Relaxed structures from a DFT study of cleavage through a sheet of Bi on Si sites in the (111) plane of Si (Fd-3m); 1.95 Bi per nm² or 1 per 4 primitive cells of the plane, neutral cell, cut between atomic planes 2.36 Å apart

They can include metastable forms, forms that only their symmetry keeps from distorting, and reference structures, such as a clean host or a free molecule. Many lattices were held, and may come from another functional. Learned potentials proposed many of the starting structures, and made any amorphous part.

A slab (1 Bi and 47 Si atoms), relaxed in r2SCAN with the first 16 atoms held:
48
Lattice="7.6933 0 0 3.8467 6.6626 0 0 0 29" pbc="T T F"
Si 0 0 12.532
Si 3.847 0 12.532
Si 1.923 3.331 12.532
Si 5.77 3.331 12.532
Si 1.923 1.11 13.317
Si 5.77 1.11 13.317
Si 3.847 4.442 13.317
Si 7.693 4.442 13.317
Si 1.923 1.11 15.672
Si 5.77 1.11 15.672
Si 3.847 4.442 15.672
Si 7.693 4.442 15.672
Si 3.847 2.221 16.458
Si 7.693 2.221 16.458
Si 5.77 5.552 16.458
Si 9.617 5.552 16.458
Si 7.693 1.144 5.848
Si 3.846 1.143 5.851
Si 1.923 0.019 6.339
Si 5.77 0.019 6.338
Si 5.77 4.503 7.118
Si 9.616 4.504 7.119
Si 3.846 3.114 7.168
Si 7.693 3.113 7.168
Si 5.77 5.482 9.336
Si 9.617 5.482 9.337
Si 3.847 2.284 9.403
Si 7.693 2.283 9.403
Si 3.847 6.653 10.077
Si 7.694 6.653 10.077
Si 1.923 3.317 10.25
Si 5.77 3.318 10.25
Si 3.841 2.204 18.807
Si 7.68 2.214 18.829
Si 5.75 5.542 18.82
Si 9.598 5.558 18.806
Si 1.926 3.334 19.566
Si 5.751 3.327 19.598
Si 7.665 6.647 19.613
Si 11.526 6.65 19.599
Si 3.984 0.08 22.026
Si 7.576 0.069 21.951
Si 5.769 3.197 21.95
Si 1.96 3.353 21.951
Si 1.921 1.085 22.238
Si 7.669 4.454 22.236
Si 5.822 1.142 23.074
Bi 3.907 4.478 23.366

A slab (1 Bi and 47 Si atoms), relaxed in r2SCAN with the first 16 atoms held:
48
Lattice="7.6933 0 0 3.8467 6.6626 0 0 0 29" pbc="T T F"
Si 3.845 0 12.532
Si 7.692 0 12.532
Si 5.769 3.331 12.532
Si 9.615 3.331 12.532
Si 1.922 1.11 13.317
Si 5.769 1.11 13.317
Si 3.845 4.442 13.317
Si 7.692 4.442 13.317
Si 1.922 1.11 15.672
Si 5.769 1.11 15.672
Si 3.845 4.442 15.672
Si 7.692 4.442 15.672
Si 3.845 2.221 16.458
Si 7.692 2.221 16.458
Si 5.769 5.552 16.458
Si 9.615 5.552 16.458
Si 3.845 1.145 5.85
Si 7.692 1.145 5.848
Si 1.922 0.021 6.336
Si 5.769 0.021 6.336
Si 5.769 4.506 7.119
Si 9.615 4.506 7.119
Si 3.845 3.115 7.168
Si 7.692 3.115 7.168
Si 5.769 5.481 9.336
Si 9.615 5.481 9.336
Si 3.845 2.283 9.402
Si 7.692 2.284 9.403
Si 3.845 6.652 10.076
Si 7.692 6.652 10.077
Si 1.922 3.317 10.25
Si 5.768 3.317 10.25
Si 5.76 5.562 18.749
Si 9.624 5.562 18.749
Si 3.845 2.202 18.9
Si 7.692 2.211 18.895
Si 5.767 3.382 19.597
Si 9.617 3.382 19.597
Si 3.845 6.598 19.626
Si 7.692 6.567 19.646
Si 5.72 4.183 21.818
Si 9.664 4.183 21.818
Si 3.845 5.652 21.826
Si 7.692 5.484 21.873
Si 3.845 1.064 22.383
Si 2.103 2.28 23.178
Si 5.588 2.28 23.178
Bi 7.692 0.773 23.906

A slab (1 Bi and 47 Si atoms, net moment 1 μB), relaxed in r2SCAN with the first 16 atoms held:
48
Lattice="7.6933 0 0 3.8467 6.6626 0 0 0 29" pbc="T T F"
Si 3.845 0 12.532
Si 7.692 0 12.532
Si 5.769 3.331 12.532
Si 9.615 3.331 12.532
Si 1.922 1.11 13.317
Si 5.769 1.11 13.317
Si 3.845 4.442 13.317
Si 7.692 4.442 13.317
Si 1.922 1.11 15.672
Si 5.769 1.11 15.672
Si 3.845 4.442 15.672
Si 7.692 4.442 15.672
Si 3.845 2.221 16.458
Si 7.692 2.221 16.458
Si 5.769 5.552 16.458
Si 9.615 5.552 16.458
Si 3.845 1.141 5.849
Si 7.692 1.141 5.848
Si 1.922 0.017 6.336
Si 5.769 0.017 6.336
Si 5.769 4.502 7.118
Si 9.615 4.502 7.118
Si 3.845 3.111 7.168
Si 7.692 3.111 7.168
Si 5.769 5.479 9.336
Si 9.615 5.479 9.336
Si 3.845 2.281 9.402
Si 7.692 2.281 9.403
Si 3.845 6.651 10.076
Si 7.692 6.651 10.077
Si 1.922 3.315 10.25
Si 5.769 3.315 10.25
Si 5.763 5.562 18.744
Si 9.621 5.562 18.744
Si 3.845 2.21 18.912
Si 7.692 2.22 18.897
Si 5.772 3.391 19.613
Si 9.612 3.391 19.613
Si 3.845 6.602 19.616
Si 7.692 6.575 19.624
Si 5.754 4.233 21.831
Si 9.63 4.233 21.831
Si 3.845 5.66 21.817
Si 7.692 5.605 21.856
Si 3.845 1.135 22.654
Si 2.019 2.324 23.182
Si 5.672 2.324 23.182
Bi 7.692 0.75 23.907

A slab (1 Bi and 47 Si atoms, net moment 1 μB), relaxed in r2SCAN with the first 16 atoms held:
48
Lattice="7.6933 0 0 3.8467 6.6626 0 0 0 29" pbc="T T F"
Si 0 0 12.532
Si 3.847 0 12.532
Si 1.923 3.331 12.532
Si 5.77 3.331 12.532
Si 1.923 1.11 13.317
Si 5.77 1.11 13.317
Si 3.847 4.442 13.317
Si 7.693 4.442 13.317
Si 1.923 1.11 15.672
Si 5.77 1.11 15.672
Si 3.847 4.442 15.672
Si 7.693 4.442 15.672
Si 3.847 2.221 16.458
Si 7.693 2.221 16.458
Si 5.77 5.552 16.458
Si 9.617 5.552 16.458
Si 7.695 1.147 5.85
Si 3.848 1.146 5.85
Si 1.925 0.022 6.336
Si 5.772 0.022 6.336
Si 5.772 4.507 7.12
Si 9.618 4.507 7.12
Si 3.848 3.117 7.168
Si 7.695 3.116 7.169
Si 5.771 5.483 9.337
Si 9.618 5.483 9.337
Si 3.848 2.285 9.402
Si 7.695 2.284 9.403
Si 3.848 6.654 10.077
Si 7.695 6.654 10.077
Si 1.925 3.318 10.25
Si 5.771 3.319 10.25
Si 3.85 2.211 18.806
Si 7.688 2.219 18.829
Si 5.759 5.547 18.819
Si 9.608 5.563 18.807
Si 1.935 3.34 19.566
Si 5.757 3.331 19.598
Si 7.677 6.656 19.604
Si 11.533 6.654 19.6
Si 1.953 3.349 21.943
Si 3.979 0.073 22.012
Si 7.581 0.062 21.955
Si 5.768 3.202 21.952
Si 1.918 1.082 22.297
Si 7.667 4.446 22.319
Si 5.815 1.138 23.05
Bi 3.901 4.472 23.368

A periodic cell of the crystal with a sheet of the guest (BiSi47), relaxed in r2SCAN with its height free:
{"group": "P3m1", "cell": {"a": 7.693, "c": 18.984}, "sites": [["Bi", "1a", 0, 0, 0.0621], ["Si", "1a", 0, 0, 0.4384], ["Si", "1a", 0, 0, 0.5628], ["Si", "1a", 0, 0, 0.923], ["Si", "1b", "1/3", "2/3", 0.2767], ["Si", "1b", "1/3", "2/3", 0.3997], ["Si", "1b", "1/3", "2/3", 0.7706], ["Si", "1b", "1/3", "2/3", 0.895], ["Si", "1c", "2/3", "1/3", 0.106], ["Si", "1c", "2/3", "1/3", 0.2303], ["Si", "1c", "2/3", "1/3", 0.6033], ["Si", "1c", "2/3", "1/3", 0.7265], ["Si", "3d", 0.0011, 0.5006, 0.9371], ["Si", "3d", 0.1666, 0.3333, 0.6043], ["Si", "3d", 0.1668, 0.3337, 0.7288], ["Si", "3d", 0.1684, 0.3369, 0.2333], ["Si", "3d", 0.1832, 0.3665, 0.1103], ["Si", "3d", 0.3335, 0.1667, 0.397], ["Si", "3d", 0.3342, 0.1671, 0.2724], ["Si", "3d", 0.3357, 0.1679, 0.7689], ["Si", "3d", 0.3397, 0.1698, 0.8929], ["Si", "3d", 0.5, 0.0001, 0.5629], ["Si", "3d", 0.5005, 0.0009, 0.4389], ["Si", "3d", 0.5014, 0.0028, 0.0618]]}
